Relaxed surfaces of Hg3BeTe4 (I-42m)

Miller indices refer to the conventional cell with roughly a = 6.3 Å, c = 12.5 Å. A slab's termination, or an adsorbate's site, needn't be the most stable one. Unless it was free, the lattice is the bulk crystal's, which may come from another functional.

A (001) slab (3 Be, 9 Hg and 12 Te atoms), relaxed in r2SCAN+rVV10:
24
Lattice="6.2997 0 0 0 6.2997 0 0 0 33.0313" pbc="T T F"
Hg 0 3.15 8.435
Te 2.02 1.5 8.724
Te 4.28 4.8 8.724
Hg 0 0 10.234
Be 3.15 3.15 10.232
Te 4.603 1.786 11.689
Te 1.696 4.514 11.689
Hg 3.15 0 13.288
Hg 0 3.15 13.483
Te 1.439 1.383 15.088
Te 4.861 4.917 15.088
Be 0 0 16.516
Hg 3.15 3.15 16.516
Te 4.861 1.383 17.943
Te 1.439 4.917 17.943
Hg 0 3.15 19.549
Hg 3.15 0 19.744
Te 1.696 1.786 21.343
Te 4.603 4.514 21.343
Hg 0 0 22.797
Be 3.15 3.15 22.8
Te 4.28 1.5 24.308
Te 2.02 4.8 24.308
Hg 0 3.15 24.596

A (001) slab (3 Be, 9 Hg and 12 Te atoms), relaxed in r2SCAN+rVV10 with the first 12 atoms held:
24
Lattice="6.2997 0 0 0 6.2997 0 0 0 31.6052" pbc="T T F"
Te 1.411 1.411 11.961
Te 4.889 4.889 11.961
Be 0 0 13.387
Hg 3.15 3.15 13.387
Te 4.889 1.411 14.813
Te 1.411 4.889 14.813
Hg 3.15 0 16.516
Hg 0 3.15 16.516
Te 1.739 1.739 18.218
Te 4.56 4.56 18.218
Hg 0 0 19.644
Be 3.15 3.15 19.644
Hg 0 0 5.305
Te 4.734 1.566 8.458
Be 3.15 3.15 8.514
Te 1.566 4.734 8.458
Hg 3.15 0 10.251
Hg 0 3.15 10.251
Te 4.54 1.76 21.066
Te 1.76 4.54 21.066
Hg 3.15 0 22.784
Hg 0 3.15 22.784
Te 0.983 0.983 24.411
Te 5.317 5.317 24.411

A (102) slab (5 Be, 15 Hg and 20 Te atoms), relaxed in r2SCAN+rVV10:
40
Lattice="6.2997 0 0 0 17.7582 0 0 0 23.5665" pbc="T T F"
Te 4.72 8.885 6.912
Te 4.672 13.633 7.141
Te 4.562 17.46 7.142
Te 5.04 4.391 7.376
Hg 3.546 11.216 7.823
Hg 3.529 2.144 7.902
Hg 3.455 6.616 7.907
Be 3.47 15.516 7.967
Hg 6.031 8.889 9.373
Hg 6.134 17.74 9.45
Be 6.203 4.402 9.507
Hg 6.175 13.279 9.511
Te 1.634 15.535 9.452
Te 1.316 2.388 9.563
Te 1.246 6.464 9.569
Te 1.582 11.029 9.774
Te 4.824 4.416 11.577
Hg 3.086 6.629 11.697
Hg 3.072 2.175 11.783
Te 4.472 9.075 11.753
Be 2.988 11.054 11.783
Te 4.472 13.032 11.814
Hg 3.086 15.478 11.87
Te 4.824 17.691 11.99
Te 1.582 11.079 13.793
Te 1.316 1.961 14.004
Te 1.246 15.643 13.997
Hg 6.134 4.368 14.117
Te 1.634 6.572 14.115
Hg 6.175 8.828 14.055
Be 6.203 17.706 14.06
Hg 6.031 13.219 14.193
Be 3.47 6.591 15.599
Hg 3.529 2.205 15.664
Hg 3.546 10.892 15.744
Hg 3.455 15.491 15.66
Te 5.04 17.716 16.19
Te 4.562 4.647 16.424
Te 4.672 8.475 16.425
Te 4.72 13.222 16.655

A (110) slab (3 Be, 9 Hg and 12 Te atoms), relaxed in r2SCAN+rVV10 with the first 8 atoms held:
24
Lattice="7.6808 0 0 -2.5138 7.2578 0 0 0 25.6289" pbc="T T F"
Be 0 0 11.585
Te 2.319 0.798 11.585
Hg 2.583 3.629 11.585
Te 5.172 4.806 11.585
Te 6.519 0.827 13.579
Hg 3.84 0 13.812
Hg -1.257 3.629 13.812
Te 1.422 4.456 14.044
Te 2.675 1.154 6.884
Te 4.952 4.353 6.884
Hg -2.124 6.98 7.637
Be 2.891 3.41 7.688
Hg 3.774 0.082 9.238
Hg 6.324 3.665 9.238
Te 1.373 4.491 9.159
Te 6.467 0.864 9.653
Te 2.527 1.178 16.015
Te 4.881 4.485 16.015
Hg 7.544 0.098 16.134
Be 2.565 3.642 16.096
Hg -0.936 3.355 17.69
Hg 1.69 7.044 17.69
Te 1.588 4.338 18.208
Te 6.579 0.784 18.674

A (101) slab (6 Be, 18 Hg and 24 Te atoms), relaxed in r2SCAN+rVV10:
48
Lattice="6.2997 0 0 0 14.0104 0 0 0 31.1409" pbc="T T F"
Te 5.317 5.058 7.673
Te 1.996 11.752 7.898
Hg 6.26 13.372 8.312
Hg 3.266 4.029 8.889
Te 1.554 7.369 9.047
Hg 0.329 9.784 9.177
Te 4.201 0.697 9.294
Be 6.259 5.662 9.796
Be 3.11 12.587 9.937
Te 1.258 3.655 10.622
Te 4.513 10.694 10.685
Hg 3.012 8.274 11.209
Hg 6.115 1.188 11.341
Te 4.884 6.251 11.781
Te 1.669 13.162 11.862
Hg 3.08 4.249 12.698
Hg 6.27 11.095 12.927
Te 1.757 9.058 13.648
Te 4.869 2.194 13.654
Hg 3.135 0.054 14.106
Hg 6.282 6.892 14.115
Te 1.433 4.656 14.992
Te 4.484 11.723 14.997
Be 6.293 2.765 15.586
Be 3.143 9.752 15.555
Te 1.334 0.795 16.144
Te 4.583 7.862 16.149
Hg 3.132 5.626 17.025
Hg 6.285 12.464 17.035
Te 4.907 3.46 17.493
Te 1.719 10.324 17.487
Hg 3.12 1.423 18.214
Hg 6.229 8.269 18.443
Te 4.819 13.366 19.279
Te 1.734 6.266 19.36
Hg 2.966 11.33 19.8
Hg 6.161 4.244 19.932
Te 1.363 1.824 20.456
Te 4.408 8.863 20.519
Be 6.26 13.942 21.204
Be 3.109 6.856 21.345
Te 1.051 11.821 21.847
Hg 3.479 2.734 21.964
Te 4.704 5.149 22.094
Hg 0.116 8.489 22.252
Hg 3.11 13.156 22.829
Te 5.146 0.765 23.243
Te 2.167 7.46 23.468
